Relaxed structures: Fm-3m YP(100) on P4/mmm MnGa(001)

1 cell of YP(100) on 2 of MnGa(001), with [01-1] along [110]; the film is strained by −2.4% and −2.4% in the plane and +0.6% along its normal. The learned potential PET-MAD placed the film on the substrate, for up to three pairs of terminations. DFT then relaxed up to 6 Å on each side of the interface, with the rest of the substrate held and the rest of the film rigid, and the same atoms of each slab alone.

The interface (8 Ga, 8 Mn, 5 P and 5 Y atoms), relaxed in r2SCAN+rVV10:
26
Lattice="2.7659 2.7659 0 -2.7659 2.7659 0 0 0 40.32" pbc="T T F"
Ga -1.383 1.383 6.932
Ga 1.383 1.383 6.932
Mn 0 0 8.753
Mn 0 2.766 8.753
Ga -1.383 1.383 10.573
Ga 1.383 1.383 10.573
Mn 0 0 12.394
Mn 0 2.766 12.394
Ga -1.383 1.383 14.215
Ga 1.383 1.383 14.215
Mn 0.001 0.001 16.039
Mn 0.001 2.767 16.039
Ga -1.381 1.384 17.847
Ga 1.385 1.384 17.883
Mn 0.002 0.002 19.659
Mn 0.002 2.768 19.659
P -1.38 1.386 21.414
Y 1.386 1.386 22.101
P -1.378 4.153 24.808
Y -1.378 1.387 24.884
P -1.378 1.387 27.675
Y -1.378 4.153 27.675
Y -1.378 1.388 30.528
P 1.387 1.39 30.505
Y 1.389 1.389 33.274
P -1.376 1.39 33.398

The strained slab of Fm-3m YP(100) alone (5 P and 5 Y atoms), relaxed in r2SCAN+rVV10:
10
Lattice="2.7659 2.7659 0 -2.7659 2.7659 0 0 0 25.6" pbc="T T F"
P -1.37 1.391 7.076
Y -1.371 4.156 7.2
Y -1.372 1.389 9.946
P -1.373 4.157 9.969
P -1.371 1.389 12.8
Y -1.371 4.154 12.8
P -1.372 4.157 15.631
Y -1.371 1.389 15.654
Y -1.369 4.156 18.399
P -1.369 1.391 18.524
